Relaxed crystal structures

AgBi2F12 (P-1), relaxed in r2SCAN+D4:
{"group": "P-1", "cell": {"a": 5.093, "b": 5.539, "c": 8.761, "alpha": 76.63, "beta": 89.4, "gamma": 66.41}, "sites": [["Ag", "1a", 0, 0, 0], ["Bi", "2i", 0.2284, 0.5256, 0.7207], ["F", "2i", 0.1831, 0.2432, 0.2784], ["F", "2i", 0.1697, 0.2661, 0.6185], ["F", "2i", 0.1919, 0.2775, 0.9341], ["F", "2i", 0.289, 0.7461, 0.8713], ["F", "2i", 0.3096, 0.7571, 0.5369], ["F", "2i", 0.3513, 0.7048, 0.2184]]}

V2O2(OH)3 (Cm), relaxed in r2SCAN+D4:
{"group": "Cm", "cell": {"a": 12.09, "b": 2.977, "c": 4.785, "beta": 99.09}, "sites": [["V", "2a", 0, 0, 0], ["V", "2a", 0.2732, 0, 0.8158], ["O", "2a", 0.1307, 0, 0.9149], ["O", "2a", 0.436, 0, 0.7325], ["O", "2a", 0.5236, 0, 0.2838], ["O", "2a", 0.7325, 0, 0.5265], ["O", "2a", 0.8313, 0, 0.0513], ["H", "2a", 0.4619, 0, 0.5421], ["H", "2a", 0.6031, 0, 0.3831], ["H", "2a", 0.7747, 0, 0.3652]]}

VS2I2 (P-1), relaxed in r2SCAN+D4:
{"group": "P-1", "cell": {"a": 6.811, "b": 6.796, "c": 7.909, "alpha": 117.24, "beta": 87.11, "gamma": 117.9}, "sites": [["V", "2i", 0.1262, 0.3723, 0.4993], ["S", "2i", 0.0507, 0.661, 0.7766], ["S", "2i", 0.2213, 0.6784, 0.3931], ["I", "2i", 0.1786, 0.1791, 0.7372], ["I", "2i", 0.4185, 0.2275, 0.2637]]}

VS2Cl2 (P-1), relaxed in r2SCAN+D4:
{"group": "P-1", "cell": {"a": 6.335, "b": 6.334, "c": 6.866, "alpha": 111.87, "beta": 88.78, "gamma": 121.92}, "sites": [["V", "2i", 0.1384, 0.3598, 0.4993], ["S", "2i", 0.07, 0.653, 0.8022], ["S", "2i", 0.2436, 0.7093, 0.3783], ["Cl", "2i", 0.1635, 0.1491, 0.7255], ["Cl", "2i", 0.4155, 0.2754, 0.2741]]}

VSe2I2 (C2/m), relaxed in r2SCAN+D4:
{"group": "C2/m", "cell": {"a": 7.095, "b": 12.161, "c": 7.394, "beta": 109.86}, "sites": [["V", "4g", 0, 0.1308, 0], ["Se", "4i", 0.1094, 0, 0.2942], ["Se", "4i", 0.3004, 0, 0.1039], ["I", "8j", 0.2615, 0.293, 0.234]]}

VTe2I2 (C2/m), relaxed in r2SCAN+D4:
{"group": "C2/m", "cell": {"a": 7.282, "b": 12.988, "c": 7.682, "beta": 113.3}, "sites": [["V", "4g", 0, 0.1394, 0], ["Te", "4i", 0.1178, 0, 0.3174], ["Te", "4i", 0.3241, 0, 0.1049], ["I", "8j", 0.2751, 0.2858, 0.2331]]}

VSCl (C2/m), relaxed in r2SCAN+D4:
{"group": "C2/m", "cell": {"a": 12.077, "b": 3.472, "c": 5.89, "beta": 100.25}, "sites": [["V", "4i", 0.2482, 0, 0.2906], ["S", "4i", 0.3723, 0, 0.6299], ["Cl", "4i", 0.1413, 0, 0.8785]]}

VSCl (Pmmn), relaxed in r2SCAN+D4:
{"group": "Pmmn", "origin": 2, "cell": {"a": 3.372, "b": 4.913, "c": 7.335}, "sites": [["V", "2a", 0.25, 0.25, 0.1292], ["S", "2b", 0.25, 0.75, 0.1017], ["Cl", "2b", 0.25, 0.75, 0.6409]]}

VSCl (C2/m), relaxed in HSE06+D3:
{"group": "C2/m", "cell": {"a": 11.657, "b": 3.447, "c": 5.825, "beta": 101}, "sites": [["V", "4i", 0.2476, 0, 0.287], ["S", "4i", 0.3765, 0, 0.6325], ["Cl", "4i", 0.1371, 0, 0.8762]]}

VSCl (Pmmn), relaxed in HSE06+D3:
{"group": "Pmmn", "origin": 2, "cell": {"a": 3.384, "b": 4.859, "c": 7.158}, "sites": [["V", "2a", 0.25, 0.25, 0.1394], ["S", "2b", 0.25, 0.75, 0.0964], ["Cl", "2b", 0.25, 0.75, 0.6289]]}

Gd2SeBr2 (R-3m), relaxed in r2SCAN+D4:
{"group": "R-3m", "cell": {"a": 4.094, "c": 29.574}, "sites": [["Gd", "6c", 0, 0, 0.3861], ["Se", "3a", 0, 0, 0], ["Br", "6c", 0, 0, 0.2201]]}
